Relaxed surfaces of CaSb2O6 (P-31m)

Miller indices refer to the conventional cell with roughly a = 5.2 Å, c = 5.0 Å. A slab's termination, or an adsorbate's site, needn't be the most stable one. Unless it was free, the lattice is the bulk crystal's, which may come from another functional.

A (0001) slab (8 Ca, 48 O and 16 Sb atoms), relaxed in r2SCAN with the first 22 atoms held:
72
Lattice="5.2567 0 0 0 9.105 0 0 0 35.1463" pbc="T T F"
Sb 2.628 1.517 15.057
Sb 0 3.035 15.057
Sb 0 6.07 15.057
Sb 2.628 7.587 15.057
O 3.321 0 16.148
O 0.968 1.676 16.148
O 3.596 2.876 16.148
O 0.693 4.552 16.148
O 3.596 6.229 16.148
O 0.968 7.429 16.148
Ca 0 0 17.573
Ca 2.628 4.552 17.573
O 1.935 0 18.998
O 4.289 1.676 18.998
O 1.661 2.876 18.998
O 4.564 4.552 18.998
O 1.661 6.229 18.998
O 4.289 7.429 18.998
Sb 2.628 1.517 20.089
Sb 0 3.035 20.089
Sb 0 6.07 20.089
Sb 2.628 7.587 20.089
Ca 0.055 0 8.02
O 2.052 0 8.877
O 4.257 1.682 8.918
O 1.582 2.705 8.85
O 4.611 4.552 8.911
O 1.582 6.4 8.85
O 4.257 7.423 8.918
Sb 2.614 1.546 10.041
Sb 0.013 3.064 9.98
Sb 0.013 6.041 9.98
Sb 2.614 7.559 10.041
O 3.315 0 11.097
O 0.936 1.655 11.109
O 3.606 2.89 11.096
O 0.75 4.552 11.099
O 3.606 6.215 11.096
O 0.936 7.45 11.109
Ca 2.638 4.552 12.535
Ca 5.248 0 12.553
O 1.938 0 13.965
O 4.287 1.678 13.966
O 1.661 2.875 13.966
O 4.567 4.552 13.966
O 1.661 6.23 13.966
O 4.287 7.427 13.966
O 3.319 0 21.18
O 0.968 1.678 21.18
O 3.598 2.874 21.18
O 0.691 4.552 21.181
O 3.598 6.231 21.18
O 0.968 7.427 21.18
Ca 5.247 0 22.611
Ca 2.637 4.552 22.594
O 1.879 0 24.047
O 1.693 2.897 24.037
O 4.57 4.552 24.05
O 1.693 6.208 24.037
O 4.279 1.663 24.051
O 4.279 7.442 24.051
Sb 0.014 3.006 25.105
Sb 0.014 6.099 25.105
Sb 2.615 1.488 25.166
Sb 2.615 7.617 25.166
O 3.274 0 26.235
O 3.628 2.871 26.229
O 3.628 6.234 26.229
O 1.047 1.848 26.296
O 0.577 4.552 26.269
O 1.047 7.257 26.296
Ca 2.574 4.552 27.126
